Relaxed surfaces of PrPt4B (P6/mmm)

Miller indices refer to the conventional cell with roughly a = 5.5 Å, c = 7.7 Å. A slab's termination, or an adsorbate's site, needn't be the most stable one. Unless it was free, the lattice is the bulk crystal's, which may come from another functional.

A (10-12) slab (6 B, 6 Pr and 24 Pt atoms), relaxed in RPBE:
36
Lattice="5.5519 0 0 0 12.345 0 0 0 23.9815" pbc="T T F"
Pt 2.776 1.746 7.892
B 2.776 3.817 8.118
Pt 0 9.616 8.248
Pr 0 2.478 8.751
Pt 1.328 5.22 8.753
Pt 4.224 5.22 8.753
Pr 2.776 8.507 9.112
Pt 1.388 11.892 9.27
Pt 4.164 11.892 9.27
B 2.776 1.123 9.919
Pt 0 7.368 9.875
Pt 2.776 3.487 10.287
Pt 2.776 6.192 10.929
Pt 0 10.064 10.918
B 0 12.309 10.906
Pt 1.38 1.563 11.598
Pt 4.172 1.563 11.598
Pr 0 4.854 11.991
Pr 2.776 11.027 11.991
Pt 1.38 8.146 12.384
Pt 4.172 8.146 12.384
Pt 2.776 3.516 13.052
B 0 9.745 13.076
Pt 0 11.99 13.063
Pt 2.776 6.222 13.695
Pt 0 2.341 14.106
B 2.776 8.586 14.062
Pt 1.388 10.162 14.712
Pt 4.164 10.162 14.712
Pr 2.776 1.202 14.869
Pt 1.328 4.489 15.228
Pt 4.224 4.489 15.228
Pr 0 7.231 15.231
Pt 0 0.093 15.733
B 2.776 5.892 15.864
Pt 2.776 7.963 16.09

A (10-12) slab with H added as an adsorbate (12 B, 1 H, 12 Pr and 48 Pt atoms), relaxed in RPBE with the first 38 atoms held:
73
Lattice="11.1038 0 0 0 12.345 0 0 0 23.9815" pbc="T T F"
Pt 2.776 1.746 6.642
Pt 8.328 1.746 6.642
B 2.776 3.817 6.868
B 8.328 3.817 6.868
Pt 0 9.616 6.998
Pt 5.552 9.616 6.998
Pr 0 2.478 7.501
Pr 5.552 2.478 7.501
Pt 1.328 5.22 7.503
Pt 4.224 5.22 7.503
Pt 6.879 5.22 7.503
Pt 9.776 5.22 7.503
Pr 2.776 8.507 7.862
Pr 8.328 8.507 7.862
Pt 1.388 11.892 8.02
Pt 4.164 11.892 8.02
Pt 6.939 11.892 8.02
Pt 9.716 11.892 8.02
Pt 0 7.368 8.625
Pt 5.552 7.368 8.625
B 2.776 1.123 8.669
B 8.328 1.123 8.669
Pt 2.776 3.487 9.037
Pt 8.328 3.487 9.037
Pt 2.776 6.192 9.679
Pt 8.328 6.192 9.679
Pt 0 10.064 9.668
Pt 5.552 10.064 9.668
B 0 12.309 9.656
B 5.552 12.309 9.656
Pt 1.38 1.563 10.348
Pt 4.172 1.563 10.348
Pt 6.932 1.563 10.348
Pt 9.723 1.563 10.348
Pr 0 4.854 10.741
Pr 5.552 4.854 10.741
Pr 2.776 11.027 10.741
Pr 8.328 11.027 10.741
Pt 1.382 8.144 11.139
Pt 4.175 8.14 11.134
Pt 6.929 8.14 11.134
Pt 9.722 8.144 11.139
Pt 2.818 3.514 11.818
Pt 8.285 3.514 11.818
B 0 9.742 11.825
B 5.552 9.74 11.828
Pt 0 11.987 11.811
Pt 5.552 11.974 11.81
Pt 2.793 6.205 12.44
Pt 8.31 6.205 12.44
Pt 0 2.332 12.843
Pt 5.552 2.336 12.821
B 2.778 8.586 12.809
B 8.326 8.586 12.809
Pt 1.388 10.164 13.461
Pt 4.165 10.155 13.47
Pt 6.939 10.155 13.47
Pt 9.716 10.164 13.461
Pr 2.771 1.194 13.617
Pr 8.333 1.194 13.617
Pt 1.321 4.486 13.954
Pt 9.783 4.486 13.954
Pr 0 7.239 13.975
Pr 5.552 7.247 13.956
Pt 4.196 4.461 14.057
Pt 6.908 4.461 14.057
Pt 0 0.091 14.484
Pt 5.552 0.1 14.465
B 2.748 5.902 14.611
B 8.356 5.902 14.611
Pt 2.776 7.967 14.836
Pt 8.328 7.967 14.836
H 5.552 4.466 15.212

A (10-12) slab with H added as an adsorbate (12 B, 1 H, 12 Pr and 48 Pt atoms), relaxed in RPBE with the first 38 atoms held:
73
Lattice="11.1038 0 0 0 12.345 0 0 0 23.9815" pbc="T T F"
Pt 2.776 1.746 6.642
Pt 8.328 1.746 6.642
B 2.776 3.817 6.868
B 8.328 3.817 6.868
Pt 0 9.616 6.998
Pt 5.552 9.616 6.998
Pr 0 2.478 7.501
Pr 5.552 2.478 7.501
Pt 1.328 5.22 7.503
Pt 4.224 5.22 7.503
Pt 6.879 5.22 7.503
Pt 9.776 5.22 7.503
Pr 2.776 8.507 7.862
Pr 8.328 8.507 7.862
Pt 1.388 11.892 8.02
Pt 4.164 11.892 8.02
Pt 6.939 11.892 8.02
Pt 9.716 11.892 8.02
Pt 0 7.368 8.625
Pt 5.552 7.368 8.625
B 2.776 1.123 8.669
B 8.328 1.123 8.669
Pt 2.776 3.487 9.037
Pt 8.328 3.487 9.037
Pt 2.776 6.192 9.679
Pt 8.328 6.192 9.679
Pt 0 10.064 9.668
Pt 5.552 10.064 9.668
B 0 12.309 9.656
B 5.552 12.309 9.656
Pt 1.38 1.563 10.348
Pt 4.172 1.563 10.348
Pt 6.932 1.563 10.348
Pt 9.723 1.563 10.348
Pr 0 4.854 10.741
Pr 5.552 4.854 10.741
Pr 2.776 11.027 10.741
Pr 8.328 11.027 10.741
Pt 1.378 8.146 11.132
Pt 4.17 8.15 11.131
Pt 6.934 8.15 11.131
Pt 9.726 8.146 11.132
Pt 2.788 3.499 11.816
Pt 8.316 3.499 11.816
B 5.552 9.745 11.826
B 0 9.772 11.827
Pt 0 11.99 11.847
Pt 5.552 11.991 11.813
Pt 2.787 6.22 12.438
Pt 8.317 6.22 12.438
Pt 0 2.362 12.798
B 2.77 8.6 12.803
B 8.334 8.6 12.803
Pt 5.552 2.333 12.878
Pt 1.395 10.194 13.467
Pt 4.168 10.165 13.464
Pt 6.935 10.165 13.464
Pt 9.709 10.194 13.467
Pr 2.725 1.194 13.679
Pr 8.378 1.194 13.679
Pt 1.327 4.501 13.976
Pt 4.223 4.492 13.984
Pt 6.881 4.492 13.984
Pt 9.777 4.501 13.976
Pr 0 7.246 13.969
Pr 5.552 7.234 13.983
Pt 5.552 0.099 14.478
Pt 0 0.145 14.575
B 2.779 5.903 14.61
B 8.325 5.903 14.61
Pt 2.767 7.978 14.827
Pt 8.337 7.978 14.827
H 0 0.554 16.114

A (10-12) slab with S added as an adsorbate (12 B, 12 Pr, 48 Pt and 1 S atoms), relaxed in RPBE with the first 38 atoms held:
73
Lattice="11.1038 0 0 0 12.345 0 0 0 23.9815" pbc="T T F"
Pt 2.776 1.746 6.642
Pt 8.328 1.746 6.642
B 2.776 3.817 6.868
B 8.328 3.817 6.868
Pt 0 9.616 6.998
Pt 5.552 9.616 6.998
Pr 0 2.478 7.501
Pr 5.552 2.478 7.501
Pt 1.328 5.22 7.503
Pt 4.224 5.22 7.503
Pt 6.879 5.22 7.503
Pt 9.776 5.22 7.503
Pr 2.776 8.507 7.862
Pr 8.328 8.507 7.862
Pt 1.388 11.892 8.02
Pt 4.164 11.892 8.02
Pt 6.939 11.892 8.02
Pt 9.716 11.892 8.02
Pt 0 7.368 8.625
Pt 5.552 7.368 8.625
B 2.776 1.123 8.669
B 8.328 1.123 8.669
Pt 2.776 3.487 9.037
Pt 8.328 3.487 9.037
Pt 2.776 6.192 9.679
Pt 8.328 6.192 9.679
Pt 0 10.064 9.668
Pt 5.552 10.064 9.668
B 0 12.309 9.656
B 5.552 12.309 9.656
Pt 1.38 1.563 10.348
Pt 4.172 1.563 10.348
Pt 6.932 1.563 10.348
Pt 9.723 1.563 10.348
Pr 0 4.854 10.741
Pr 5.552 4.854 10.741
Pr 2.776 11.027 10.741
Pr 8.328 11.027 10.741
Pt 4.171 8.179 11.13
Pt 6.933 8.179 11.13
Pt 1.38 8.094 11.179
Pt 9.724 8.094 11.179
Pt 2.752 3.528 11.804
Pt 8.352 3.528 11.804
B 0 9.719 11.816
B 5.552 9.779 11.84
Pt 0 11.98 11.81
Pt 5.552 12.009 11.838
Pt 2.945 6.186 12.468
Pt 8.159 6.186 12.468
Pt 5.552 2.405 12.624
Pt 0 2.344 12.83
B 2.788 8.603 12.804
B 8.316 8.603 12.804
Pt 1.391 10.169 13.451
Pt 4.168 10.214 13.482
Pt 6.936 10.214 13.482
Pt 9.713 10.169 13.451
Pr 2.743 1.224 13.628
Pr 8.361 1.224 13.628
Pt 1.312 4.517 13.954
Pt 9.792 4.517 13.954
Pr 0 7.242 13.998
Pr 5.552 7.232 13.965
Pt 4.144 4.412 14.172
Pt 6.96 4.412 14.172
Pt 0 0.101 14.481
Pt 5.552 0.169 14.54
B 2.75 5.92 14.622
B 8.354 5.92 14.622
Pt 2.78 7.995 14.823
Pt 8.324 7.995 14.823
S 5.552 2.588 15.032

A (10-12) slab with S added as an adsorbate (12 B, 12 Pr, 48 Pt and 1 S atoms), relaxed in RPBE with the first 38 atoms held:
73
Lattice="11.1038 0 0 0 12.345 0 0 0 23.9815" pbc="T T F"
Pt 2.776 1.746 6.642
Pt 8.328 1.746 6.642
B 2.776 3.817 6.868
B 8.328 3.817 6.868
Pt 0 9.616 6.998
Pt 5.552 9.616 6.998
Pr 0 2.478 7.501
Pr 5.552 2.478 7.501
Pt 1.328 5.22 7.503
Pt 4.224 5.22 7.503
Pt 6.879 5.22 7.503
Pt 9.776 5.22 7.503
Pr 2.776 8.507 7.862
Pr 8.328 8.507 7.862
Pt 1.388 11.892 8.02
Pt 4.164 11.892 8.02
Pt 6.939 11.892 8.02
Pt 9.716 11.892 8.02
Pt 0 7.368 8.625
Pt 5.552 7.368 8.625
B 2.776 1.123 8.669
B 8.328 1.123 8.669
Pt 2.776 3.487 9.037
Pt 8.328 3.487 9.037
Pt 2.776 6.192 9.679
Pt 8.328 6.192 9.679
Pt 0 10.064 9.668
Pt 5.552 10.064 9.668
B 0 12.309 9.656
B 5.552 12.309 9.656
Pt 1.38 1.563 10.348
Pt 4.172 1.563 10.348
Pt 6.932 1.563 10.348
Pt 9.723 1.563 10.348
Pr 0 4.854 10.741
Pr 5.552 4.854 10.741
Pr 2.776 11.027 10.741
Pr 8.328 11.027 10.741
Pt 1.386 8.134 11.149
Pt 6.938 8.141 11.137
Pt 9.732 8.139 11.137
Pt 4.179 8.132 11.156
Pt 2.743 3.584 11.743
Pt 8.348 3.514 11.804
B 5.558 9.727 11.816
B 11.093 9.737 11.818
Pt 5.566 11.986 11.803
Pt 11.098 11.991 11.807
Pt 8.343 6.23 12.45
Pt 2.791 6.312 12.634
B 2.774 8.565 12.826
B 8.328 8.579 12.8
Pt 5.678 2.279 12.858
Pt 11.096 2.33 12.854
Pt 1.381 10.225 13.425
Pt 4.154 10.218 13.413
Pt 6.929 10.141 13.456
Pt 9.705 10.17 13.455
Pr 2.818 1.232 13.561
Pr 8.382 1.163 13.641
Pt 4.298 4.365 13.821
Pt 1.325 4.431 13.928
Pt 6.921 4.492 13.98
Pt 9.795 4.505 13.984
Pr 0.074 7.257 14.028
Pr 5.457 7.199 14.17
Pt 0.027 0.107 14.486
Pt 5.577 0.077 14.493
B 8.348 5.904 14.619
B 2.865 5.551 14.775
Pt 8.329 7.968 14.819
Pt 2.715 8.446 14.965
S 3.214 6.563 16.276
